Relaxed structures from a DFT study of an adatom of O on free-standing monolayer 1T-ZrS2

They can include metastable forms and reference structures, such as a clean host or a free molecule. Learned potentials proposed many of the starting structures, and made any amorphous part.

A slab (OS72Zr36, charge +2), relaxed in rev-vdW-DF2:
109
Lattice="21.9866 0 0 -10.9933 19.041 0 0 0 19" pbc="T T F"
S 16.383 1.065 7.805
S 7.359 16.842 7.801
S 20.305 1.036 7.928
S 18.327 4.241 7.863
S -1.809 7.423 7.899
S 16.462 7.41 7.897
S -3.66 10.599 7.925
S 14.643 10.557 7.93
S 5.494 13.67 7.891
S 9.175 13.703 7.916
S 12.812 13.655 7.889
S 12.646 1.126 7.969
S 0.057 4.239 7.951
S 14.562 4.226 7.967
S 1.879 7.404 7.979
S 12.766 7.37 7.993
S 7.334 10.466 7.955
S 10.974 10.536 7.971
S 0.025 10.603 7.952
S 3.681 10.576 7.984
S -5.49 13.773 7.956
S -1.819 13.792 7.982
S 1.855 13.776 7.987
S -7.321 16.997 8.021
S 3.716 16.954 7.998
S 10.951 17.011 8.047
S 1.916 1.078 8.061
S 3.724 4.21 8.103
S 10.939 4.195 8.13
S 9.146 7.33 8.066
S 5.522 7.35 8.059
S -3.661 16.997 8.095
S -0.013 16.985 8.08
S 5.528 1.092 8.166
S 9.128 1.065 8.195
S 7.325 4.19 8.186
Zr 18.298 0.051 8.99
Zr 14.433 0.134 9.19
Zr 12.833 15.738 9.227
Zr 16.487 3.217 9.319
Zr -3.66 6.369 9.307
Zr 7.336 12.623 9.323
Zr 5.551 15.743 9.267
Zr -1.837 3.224 9.365
Zr -0.006 6.375 9.373
Zr 14.665 6.361 9.374
Zr -5.487 9.517 9.365
Zr -1.829 9.538 9.37
Zr 1.828 9.517 9.416
Zr 12.835 9.492 9.409
Zr 10.994 12.613 9.438
Zr -7.307 12.653 9.383
Zr -3.658 12.69 9.401
Zr 0.009 12.7 9.418
Zr -5.505 15.843 9.444
Zr 9.155 15.762 9.35
Zr 1.847 15.861 9.443
Zr 0.123 0.11 9.471
Zr 3.726 0.06 9.53
Zr 1.843 3.261 9.506
Zr 3.668 6.372 9.501
Zr 10.974 6.361 9.54
Zr 5.495 9.501 9.458
Zr 9.156 9.486 9.46
Zr 3.658 12.653 9.46
Zr -1.836 15.843 9.475
Zr 12.791 3.258 9.569
Zr 7.326 6.34 9.583
Zr -0.078 19.026 9.641
Zr 5.499 3.206 9.681
Zr 9.148 3.179 9.671
Zr -3.675 19.032 9.664
S 18.297 2.049 10.66
S 14.72 2.035 10.801
S -1.862 5.307 10.803
S 16.517 5.273 10.789
S -3.662 8.448 10.8
S -0.019 8.471 10.842
S 14.684 8.458 10.841
S -5.497 11.623 10.839
S -1.831 11.631 10.847
S 7.326 14.684 10.781
S -7.388 14.783 10.821
S 3.755 14.847 10.835
S 10.994 14.81 10.792
S -0.057 2.208 10.886
S 1.782 5.339 10.924
S 3.641 8.49 10.916
S 11.018 8.485 10.927
S 1.833 11.642 10.885
S 5.519 11.636 10.865
S 9.152 11.626 10.864
S 12.841 11.624 10.857
S -3.684 14.778 10.896
S 0.037 14.805 10.901
S 1.961 18.026 10.875
S 3.604 2.112 11.024
S 5.462 5.34 11.044
S 12.886 5.325 10.956
S 7.326 8.497 10.954
S 6.222 17.787 10.967
S 8.337 17.787 11.023
S -5.569 17.924 11.004
S 7.316 2.103 11.114
S 11.036 2.116 11.052
S 9.175 5.327 11.051
S -9.143 17.731 11.065
S -1.831 17.92 11.054
O 11.223 18.125 11.199

A slab (OS72Zr36, charge +1, net moment 1 μB), relaxed in rev-vdW-DF2:
109
Lattice="21.9866 0 0 -10.9933 19.041 0 0 0 19" pbc="T T F"
S 1.931 1.114 7.563
S 5.531 1.066 7.684
S 9.19 1.069 7.744
S 20.026 1.066 7.724
S -0.008 4.253 7.702
S 3.69 4.256 7.684
S 7.371 4.254 7.73
S 1.83 7.419 7.731
S 5.522 7.422 7.744
S 10.937 16.81 7.724
S -7.315 16.908 7.704
S -3.653 16.915 7.731
S 12.852 1.067 7.813
S 11.036 4.247 7.802
S 18.276 4.233 7.821
S -1.867 7.405 7.782
S 9.197 7.431 7.801
S 12.851 7.419 7.844
S 16.488 7.401 7.844
S -3.685 10.566 7.804
S -0.016 10.575 7.768
S 3.672 10.591 7.77
S 7.35 10.593 7.811
S 14.654 10.578 7.844
S -5.514 13.722 7.783
S -1.843 13.739 7.767
S 12.804 13.712 7.821
S 1.836 13.754 7.788
S 5.501 13.783 7.842
S 0.016 16.924 7.769
S 3.695 16.914 7.844
S 14.701 4.216 7.862
S 11.003 10.621 7.86
S 16.593 0.997 7.957
S 9.16 13.868 7.953
S 7.34 16.933 8
Zr 0.099 0.059 8.827
Zr 3.714 0.001 9.135
Zr 1.859 3.216 9.131
Zr 5.515 3.183 9.135
Zr 7.357 0.006 9.16
Zr 11.013 -0.001 9.226
Zr -1.805 3.153 9.151
Zr 9.175 3.179 9.208
Zr -0.005 6.355 9.181
Zr 3.685 6.368 9.161
Zr 7.341 6.355 9.207
Zr -1.836 9.521 9.24
Zr 1.832 9.519 9.202
Zr 5.507 9.537 9.226
Zr -3.666 12.69 9.24
Zr 0 12.693 9.218
Zr -9.167 15.901 9.152
Zr -5.493 15.858 9.182
Zr -1.833 15.867 9.201
Zr 16.508 3.147 9.34
Zr 12.838 3.172 9.284
Zr -3.656 6.332 9.293
Zr 14.671 6.343 9.304
Zr 11.005 6.353 9.27
Zr 9.166 9.53 9.282
Zr 12.829 9.533 9.304
Zr 16.488 9.519 9.295
Zr -7.338 12.708 9.293
Zr 3.661 12.683 9.252
Zr 7.34 12.717 9.276
Zr 10.979 12.723 9.337
Zr 1.822 15.869 9.252
Zr 3.69 19.037 9.281
Zr 5.466 15.849 9.369
Zr 9.145 15.964 9.532
Zr 7.405 18.98 9.538
O 9.464 18.16 9.997
S 0.057 2.025 10.505
S -9.214 18.077 10.507
S 3.671 2.12 10.574
S 7.316 2.117 10.622
S 1.847 5.269 10.609
S 5.493 5.276 10.622
S 3.658 8.441 10.65
S -5.506 18.006 10.61
S -1.853 17.987 10.649
S 10.975 2.11 10.69
S -1.781 5.26 10.662
S 9.148 5.28 10.68
S 12.822 5.287 10.738
S 0.014 8.446 10.662
S 7.316 8.449 10.69
S -3.644 8.466 10.725
S 10.99 8.46 10.737
S -1.83 11.638 10.686
S 1.814 11.617 10.679
S 5.47 11.606 10.706
S -5.483 11.652 10.724
S -3.671 14.829 10.662
S -0.026 14.803 10.678
S 3.604 14.774 10.745
S -7.328 14.868 10.663
S 1.793 17.973 10.708
S 14.651 2.111 10.757
S 18.422 2.15 10.777
S 16.51 5.291 10.765
S 14.664 8.466 10.755
S 9.153 11.631 10.754
S 12.836 11.652 10.763
S 7.25 14.714 10.823
S 11.071 14.877 10.774
S 5.377 17.959 10.827
S 8.648 17.682 11.437

A slab (OS72Zr36), relaxed in rev-vdW-DF2:
109
Lattice="21.9866 0 0 -10.9933 19.041 0 0 0 19" pbc="T T F"
S 9.166 1.074 7.65
S -3.664 10.563 7.622
S 0.006 10.567 7.634
S 14.646 10.566 7.649
S -5.511 13.746 7.621
S -1.826 13.748 7.602
S 1.845 13.752 7.633
S -3.667 16.941 7.621
S 0.014 16.933 7.622
S 5.521 1.107 7.675
S 12.833 1.063 7.651
S 16.502 1.053 7.7
S 0.013 4.208 7.744
S 3.641 4.204 7.749
S 7.307 4.233 7.7
S 10.987 4.241 7.665
S 14.663 4.228 7.664
S 18.332 4.223 7.7
S -1.823 7.385 7.666
S 1.824 7.389 7.68
S 5.494 7.399 7.685
S 9.155 7.408 7.682
S 12.814 7.405 7.665
S 16.489 7.396 7.651
S 3.669 10.575 7.658
S 7.332 10.583 7.685
S 10.981 10.596 7.699
S 12.795 13.707 7.675
S 5.506 13.766 7.68
S 9.173 13.785 7.747
S -7.367 16.947 7.695
S 3.686 16.927 7.666
S 7.355 16.926 7.743
S 1.728 1.004 7.911
S 20.235 1.011 7.898
S 10.988 17.043 7.909
Zr -3.658 12.693 9.05
Zr -1.828 15.862 9.05
Zr 11.008 0.002 9.087
Zr 14.665 0 9.125
Zr 3.747 0.066 9.079
Zr 9.168 3.177 9.123
Zr 12.826 3.173 9.107
Zr 16.484 3.177 9.143
Zr -3.661 6.34 9.125
Zr 10.997 6.345 9.132
Zr 14.659 6.347 9.107
Zr 3.65 6.353 9.13
Zr 7.331 6.356 9.139
Zr -1.834 9.522 9.089
Zr 1.829 9.521 9.108
Zr 5.488 9.525 9.124
Zr 9.155 9.514 9.139
Zr 12.826 9.513 9.122
Zr 16.496 9.506 9.087
Zr -7.305 12.666 9.11
Zr 0.005 12.691 9.07
Zr 3.663 12.696 9.107
Zr 7.316 12.703 9.13
Zr 12.809 15.764 9.079
Zr -5.492 15.865 9.081
Zr 1.83 15.868 9.089
Zr -3.628 19.034 9.111
Zr 18.327 0.014 9.194
Zr 5.509 3.207 9.21
Zr 20.145 3.162 9.194
Zr -0.016 6.348 9.16
Zr 10.97 12.667 9.209
Zr 5.487 15.88 9.159
Zr 1.813 3.187 9.258
Zr 9.139 15.876 9.254
Zr -10.949 19.015 9.614
S -5.471 11.637 10.537
S -1.836 11.648 10.522
S 1.817 11.645 10.547
S -7.288 14.779 10.55
S -3.65 14.801 10.512
S -0.012 14.807 10.522
S -5.449 17.962 10.55
S -1.819 17.96 10.538
S 3.698 2.086 10.644
S 7.359 2.099 10.589
S 10.999 2.106 10.56
S 14.637 2.119 10.577
S 18.277 2.142 10.639
S -1.856 5.343 10.616
S 1.837 5.344 10.637
S 5.497 5.316 10.616
S 9.165 5.288 10.583
S 12.829 5.287 10.567
S 16.477 5.305 10.577
S -3.666 8.485 10.553
S -0.008 8.492 10.569
S 3.655 8.479 10.577
S 7.321 8.468 10.59
S 10.996 8.46 10.582
S 14.668 8.463 10.559
S 5.478 11.637 10.576
S 9.138 11.623 10.615
S 12.854 11.618 10.588
S 3.635 14.802 10.569
S 7.284 14.778 10.636
S 11.034 14.795 10.643
S 1.812 17.973 10.553
S 5.439 17.976 10.615
S -0.039 2.301 10.757
S -8.771 17.758 10.839
S 8.983 17.923 10.756
O -10.124 18.546 11.398

A slab (OS72Zr36, charge -2), relaxed in rev-vdW-DF2:
109
Lattice="21.9866 0 0 -10.9933 19.041 0 0 0 19" pbc="T T F"
S 10.993 4.222 7.15
S 9.138 1.041 7.189
S 12.848 1.041 7.189
S 7.278 4.204 7.207
S 14.709 4.204 7.207
S -1.807 7.379 7.246
S 1.807 7.379 7.246
S 5.469 7.396 7.19
S 9.151 7.413 7.15
S 12.836 7.413 7.151
S 16.518 7.397 7.191
S -3.654 10.586 7.18
S 0 10.572 7.181
S 3.654 10.586 7.179
S 7.324 10.609 7.191
S 10.994 10.639 7.209
S 14.663 10.609 7.192
S -5.509 13.788 7.247
S -1.84 13.757 7.181
S 1.84 13.757 7.181
S 5.509 13.788 7.245
S -3.701 16.92 7.245
S 0 16.915 7.178
S 3.701 16.92 7.244
S 5.422 1.028 7.349
S 16.564 1.028 7.348
S 3.6 4.185 7.35
S 18.387 4.186 7.349
S 0 4.185 7.417
S 9.171 13.833 7.352
S 12.816 13.833 7.353
S -7.373 16.951 7.417
S 7.373 16.95 7.416
S 1.675 0.97 7.792
S 20.311 0.97 7.79
S 10.993 17.11 7.796
Zr 9.155 3.167 8.61
Zr 12.832 3.167 8.61
Zr 7.319 6.347 8.611
Zr 10.993 6.349 8.591
Zr 14.668 6.347 8.611
Zr -5.493 9.524 8.623
Zr 5.494 9.524 8.621
Zr 9.157 9.531 8.612
Zr 12.83 9.531 8.613
Zr 0 12.696 8.621
Zr 1.836 15.872 8.65
Zr 0 19.039 8.62
Zr -3.646 6.332 8.7
Zr 3.646 6.332 8.699
Zr -1.833 9.517 8.652
Zr 1.833 9.518 8.651
Zr -7.334 12.72 8.701
Zr -3.669 12.698 8.652
Zr 3.669 12.698 8.651
Zr 7.334 12.72 8.7
Zr -1.836 15.873 8.65
Zr -3.688 19.035 8.699
Zr 3.688 19.035 8.698
Zr 5.478 3.165 8.755
Zr 16.508 3.165 8.755
Zr 0 6.335 8.778
Zr 10.993 12.716 8.757
Zr -5.509 15.876 8.777
Zr 5.509 15.876 8.776
Zr 7.371 19.037 8.95
Zr -1.806 3.143 8.951
Zr 1.806 3.143 8.952
Zr -9.177 15.909 8.955
Zr 9.177 15.908 8.955
Zr -7.372 19.037 8.951
Zr 0 0.003 10.065
S 7.387 2.128 10.137
S 10.993 2.123 10.066
S 14.6 2.128 10.137
S 5.536 5.336 10.138
S 9.173 5.297 10.052
S 12.814 5.297 10.052
S 16.451 5.335 10.138
S 10.993 8.45 10.054
S -3.675 8.505 10.107
S 0 8.532 10.139
S 3.676 8.505 10.106
S 7.334 8.461 10.068
S 14.653 8.461 10.069
S -5.467 11.608 10.107
S -1.82 11.645 10.091
S 1.82 11.645 10.091
S 5.467 11.608 10.106
S 9.141 11.581 10.139
S 12.845 11.581 10.14
S -3.606 14.778 10.139
S 0 14.798 10.09
S 3.606 14.778 10.138
S -1.791 17.974 10.105
S 1.792 17.974 10.104
S 3.761 2.173 10.346
S 18.227 2.172 10.345
S -1.872 5.438 10.259
S 1.872 5.438 10.259
S -7.221 14.704 10.26
S 7.22 14.704 10.259
S 10.993 14.7 10.349
S -5.35 17.946 10.258
S 5.35 17.946 10.257
S 0 2.597 10.59
S -8.747 17.747 10.591
S 8.746 17.747 10.59
O 0 0.002 11.85
